Relaxed crystal structures

RbNbO(SO4)2 (Pnma), relaxed in r2SCAN:
{"group": "Pnma", "cell": {"a": 17.077, "b": 5.207, "c": 8.86}, "sites": [["Rb", "4c", 0.0632, 0.25, 0.1612], ["Nb", "4c", 0.3095, 0.25, 0.0735], ["S", "4c", 0.0666, 0.25, 0.626], ["S", "4c", 0.3072, 0.25, 0.4734], ["O", "4c", 0.0075, 0.25, 0.7417], ["O", "4c", 0.0417, 0.25, 0.4716], ["O", "4c", 0.2684, 0.25, 0.3266], ["O", "4c", 0.338, 0.25, 0.8906], ["O", "4c", 0.3916, 0.25, 0.471], ["O", "8d", 0.1209, 0.0227, 0.6562], ["O", "8d", 0.2205, 0.5189, 0.0616]]}

RbNbCl6 (C2/c), relaxed in r2SCAN:
{"group": "C2/c", "cell": {"a": 12.068, "b": 6.288, "c": 12.18, "beta": 101.66}, "sites": [["Rb", "4e", 0, 0.0982, 0.25], ["Nb", "4c", 0.25, 0.25, 0], ["Cl", "8f", 0.4192, 0.1018, 0.1048], ["Cl", "8f", 0.2138, 0.4094, 0.1654], ["Cl", "8f", 0.352, 0.5562, -0.0337]]}

CsRb3Nb4Cl24 (P2), relaxed in r2SCAN:
{"group": "P2", "cell": {"a": 12.123, "b": 6.317, "c": 12.248, "beta": 101.56}, "sites": [["Cs", "1a", 0, 0.098, 0], ["Rb", "1c", 0.5, 0.5921, 0], ["Rb", "1b", 0, 0.8958, 0.5], ["Rb", "1d", 0.5, 0.3924, 0.5], ["Nb", "2e", 0.2521, 0.2458, 0.7487], ["Nb", "2e", 0.7479, 0.7423, 0.7472], ["Cl", "2e", 0.4197, 0.0977, 0.8538], ["Cl", "2e", 0.2175, 0.409, 0.9129], ["Cl", "2e", 0.3536, 0.5493, 0.7135], ["Cl", "2e", 0.0829, 0.392, 0.6453], ["Cl", "2e", 0.2881, 0.086, 0.5846], ["Cl", "2e", 0.1505, 0.941, 0.7825], ["Cl", "2e", 0.9172, 0.5987, 0.8515], ["Cl", "2e", 0.7108, 0.9017, 0.9113], ["Cl", "2e", 0.8483, 0.047, 0.7113], ["Cl", "2e", 0.5791, 0.8873, 0.6432], ["Cl", "2e", 0.7845, 0.5816, 0.5835], ["Cl", "2e", 0.6481, 0.4363, 0.7826]]}

RbBaNbS4 (Pnma), relaxed in r2SCAN:
{"group": "Pnma", "cell": {"a": 9.407, "b": 7.091, "c": 12.582}, "sites": [["Rb", "4c", 0.6352, 0.25, 0.4129], ["Ba", "4c", 0.9821, 0.25, 0.6769], ["Nb", "4c", 0.2286, 0.25, 0.4207], ["S", "4c", 0.9871, 0.25, 0.4171], ["S", "4c", 0.3073, 0.25, 0.5918], ["S", "8d", 0.3128, 0.9916, 0.3363]]}

RbKNb2N4 (Pbca), relaxed in r2SCAN:
{"group": "Pbca", "cell": {"a": 5.96, "b": 11.922, "c": 16.789}, "sites": [["K", "8c", 0.7619, 0.0001, 0.0596], ["Rb", "8c", 0.7825, 0.2587, 0.1832], ["Nb", "8c", 0.2652, 0.0106, 0.1888], ["Nb", "8c", 0.2641, 0.2652, 0.0637], ["N", "8c", 0.5428, 0.296, 0.0088], ["N", "8c", 0.1531, 0.4062, 0.1049], ["N", "8c", 0.4536, 0.9877, 0.2815], ["N", "8c", 0.3113, 0.1619, 0.151]]}

CsRbNb2N4 (Pbca), relaxed in r2SCAN:
{"group": "Pbca", "cell": {"a": 6.109, "b": 12.261, "c": 17.269}, "sites": [["Rb", "8c", 0.7558, -0.0005, 0.0601], ["Cs", "8c", 0.7754, 0.2537, 0.1849], ["Nb", "8c", 0.2609, 0.0067, 0.1884], ["Nb", "8c", 0.263, 0.2596, 0.0629], ["N", "8c", 0.535, 0.2846, 0.0085], ["N", "8c", 0.1779, 0.3951, 0.1118], ["N", "8c", 0.4624, 0.9929, 0.2746], ["N", "8c", 0.3016, 0.1478, 0.1407]]}

Rb3KNb4N8 (P212121), relaxed in r2SCAN:
{"group": "P2_12_12_1", "cell": {"a": 5.981, "b": 12.011, "c": 16.944}, "sites": [["K", "4a", 0.755, 0.0005, 0.0604], ["Rb", "4a", 0.2347, -0.0017, 0.9396], ["Rb", "4a", 0.7779, 0.2564, 0.1842], ["Rb", "4a", 0.2151, 0.7411, 0.8143], ["Nb", "4a", 0.2656, 0.0089, 0.1863], ["Nb", "4a", 0.7375, 0.9913, 0.8084], ["Nb", "4a", 0.2536, 0.2628, 0.0643], ["Nb", "4a", 0.7279, 0.7373, 0.937], ["N", "4a", 0.511, 0.2952, -0.0009], ["N", "4a", 0.4376, 0.7098, 0.9841], ["N", "4a", 0.1575, 0.4013, 0.1112], ["N", "4a", 0.8392, 0.5983, 0.8952], ["N", "4a", 0.4549, 0.9834, 0.277], ["N", "4a", 0.546, 0.0072, 0.7168], ["N", "4a", 0.3251, 0.1571, 0.1469], ["N", "4a", 0.7025, 0.8429, 0.8511]]}

Rb3TlNb4N8 (P212121), relaxed in r2SCAN:
{"group": "P2_12_12_1", "cell": {"a": 5.926, "b": 12.152, "c": 16.964}, "sites": [["Tl", "4a", 0.7472, -0.0147, 0.0686], ["Rb", "4a", 0.2547, -0.0007, 0.9431], ["Rb", "4a", 0.7914, 0.2479, 0.1823], ["Rb", "4a", 0.209, 0.7556, 0.8088], ["Nb", "4a", 0.2502, -0.0003, 0.1855], ["Nb", "4a", 0.7507, 0.9984, 0.8084], ["Nb", "4a", 0.2826, 0.2597, 0.0622], ["Nb", "4a", 0.7197, 0.7443, 0.9369], ["N", "4a", 0.5825, 0.2816, 0.0225], ["N", "4a", 0.4195, 0.7112, 0.9776], ["N", "4a", 0.1754, 0.3896, 0.1167], ["N", "4a", 0.8438, 0.612, 0.891], ["N", "4a", 0.4352, 0.9881, 0.2787], ["N", "4a", 0.5658, 0.0194, 0.7142], ["N", "4a", 0.2913, 0.1432, 0.1409], ["N", "4a", 0.6975, 0.8542, 0.8549]]}

Rb3K5Nb8N16 (P-1), relaxed in r2SCAN:
{"group": "P-1", "cell": {"a": 5.942, "b": 11.893, "c": 16.745, "alpha": 89.97, "beta": 89.96, "gamma": 90.13}, "sites": [["K", "2i", 0.7617, 0.0016, 0.0594], ["K", "2i", 0.7361, -0.0001, 0.5604], ["K", "2i", 0.2368, 0.4986, 0.4421], ["K", "2i", 0.2598, 0.4965, 0.9396], ["K", "2i", 0.7769, 0.2633, 0.1829], ["Rb", "2i", 0.719, 0.7417, 0.6848], ["Rb", "2i", 0.2156, 0.7574, 0.3171], ["Rb", "2i", 0.2832, 0.2409, 0.8169], ["Nb", "2i", 0.2675, 0.0088, 0.1878], ["Nb", "2i", 0.2359, 0.9879, 0.6907], ["Nb", "2i", 0.7336, 0.5115, 0.3126], ["Nb", "2i", 0.7667, 0.4908, 0.8096], ["Nb", "2i", 0.2659, 0.2644, 0.0652], ["Nb", "2i", 0.2387, 0.7356, 0.5652], ["Nb", "2i", 0.7363, 0.7683, 0.4367], ["Nb", "2i", 0.7649, 0.2371, 0.9377], ["N", "2i", 0.5434, 0.3003, 0.0099], ["N", "2i", 0.9584, 0.7085, 0.5098], ["N", "2i", 0.4596, 0.7996, 0.4931], ["N", "2i", 0.0438, 0.2033, 0.9924], ["N", "2i", 0.1447, 0.4018, 0.1092], ["N", "2i", 0.3478, 0.5918, 0.6024], ["N", "2i", 0.8473, 0.9096, 0.3947], ["N", "2i", 0.6514, 0.0964, 0.8961], ["N", "2i", 0.4527, 0.9834, 0.2809], ["N", "2i", 0.0465, 0.012, 0.7832], ["N", "2i", 0.5469, 0.4856, 0.2192], ["N", "2i", 0.9527, 0.5101, 0.7156], ["N", "2i", 0.3257, 0.16, 0.1509], ["N", "2i", 0.1966, 0.8338, 0.6563], ["N", "2i", 0.6866, 0.6634, 0.3499], ["N", "2i", 0.8145, 0.3406, 0.8502]]}

Rb3K5Nb8N16 (P1), relaxed in r2SCAN:
{"group": "P1", "cell": {"a": 11.972, "b": 6.09, "c": 8.33, "alpha": 90.11, "beta": 90.02, "gamma": 89.82}, "sites": [["Rb", "1a", 0.115, 0.23, 0.5], ["K", "1a", 0.6144, 0.2361, 0.5068], ["Rb", "1a", 0.3066, 0.7443, 0.0079], ["K", "1a", 0.809, 0.724, 0.0093], ["K", "1a", 0.0584, 0.735, 0.7482], ["Rb", "1a", 0.559, 0.7299, 0.7541], ["K", "1a", 0.3707, 0.2411, 0.2467], ["K", "1a", 0.8637, 0.224, 0.2464], ["Nb", "1a", 0.1091, 0.262, -0.0015], ["Nb", "1a", 0.6137, 0.2613, 0.0038], ["Nb", "1a", 0.3118, 0.7115, 0.5011], ["Nb", "1a", 0.8118, 0.6945, 0.5048], ["Nb", "1a", 0.0583, 0.7605, 0.2508], ["Nb", "1a", 0.5636, 0.7642, 0.2574], ["Nb", "1a", 0.3611, 0.2111, 0.7537], ["Nb", "1a", 0.8612, 0.1948, 0.7513], ["N", "1a", 0.0949, 0.0466, 0.1678], ["N", "1a", 0.6051, 0.0496, 0.1766], ["N", "1a", 0.3202, 0.9255, 0.6728], ["N", "1a", 0.8263, 0.8982, 0.6838], ["N", "1a", 0.1588, 0.696, 0.4281], ["N", "1a", 0.6577, 0.6906, 0.4382], ["N", "1a", 0.2642, 0.2783, 0.9343], ["N", "1a", 0.7668, 0.2754, 0.9318], ["N", "1a", 0.0668, 0.5486, 0.0774], ["N", "1a", 0.5745, 0.5465, 0.088], ["N", "1a", 0.3522, 0.4242, 0.5809], ["N", "1a", 0.8464, 0.3979, 0.5724], ["N", "1a", 0.0155, 0.1896, 0.8165], ["N", "1a", 0.5146, 0.1951, 0.8251], ["N", "1a", 0.4098, 0.7872, 0.3247], ["N", "1a", 0.9056, 0.7734, 0.3241]]}

Rb3K5Nb8N16 (Pc), relaxed in r2SCAN:
{"group": "Pc", "cell": {"a": 11.891, "b": 16.742, "c": 5.944, "beta": 90.08}, "sites": [["K", "2a", 0, 0.8102, 0.762], ["K", "2a", -0.0014, 0.3096, 0.7372], ["K", "2a", 0.5007, 0.1904, 0.2343], ["K", "2a", 0.4988, 0.6913, 0.258], ["K", "2a", 0.2621, 0.9339, 0.7772], ["Rb", "2a", 0.7406, 0.4334, 0.7164], ["Rb", "2a", 0.7586, 0.067, 0.2145], ["Rb", "2a", 0.2416, 0.5672, 0.2833], ["Nb", "2a", 0.0116, 0.9398, 0.2623], ["Nb", "2a", 0.9902, 0.4386, 0.2333], ["Nb", "2a", 0.5089, 0.0609, 0.7317], ["Nb", "2a", 0.488, 0.5616, 0.764], ["Nb", "2a", 0.2645, 0.8166, 0.262], ["Nb", "2a", 0.735, 0.3136, 0.2341], ["Nb", "2a", 0.7657, 0.1854, 0.7346], ["Nb", "2a", 0.2338, 0.6888, 0.7644], ["N", "2a", 0.2946, 0.7619, 0.543], ["N", "2a", 0.7039, 0.2583, 0.9552], ["N", "2a", 0.7957, 0.2406, 0.4557], ["N", "2a", 0.2002, 0.744, 0.0427], ["N", "2a", 0.4063, 0.8545, 0.1449], ["N", "2a", 0.5943, 0.3554, 0.3458], ["N", "2a", 0.9084, 0.1453, 0.8446], ["N", "2a", 0.0938, 0.6461, 0.6512], ["N", "2a", 0.9852, 0.0323, 0.4496], ["N", "2a", 0.0137, 0.5317, 0.0455], ["N", "2a", 0.4838, 0.9676, 0.5445], ["N", "2a", 0.5093, 0.4678, 0.9508], ["N", "2a", 0.1658, 0.9068, 0.3104], ["N", "2a", 0.8384, 0.4012, 0.1867], ["N", "2a", 0.6616, 0.0978, 0.6883], ["N", "2a", 0.3378, 0.6015, 0.8135]]}
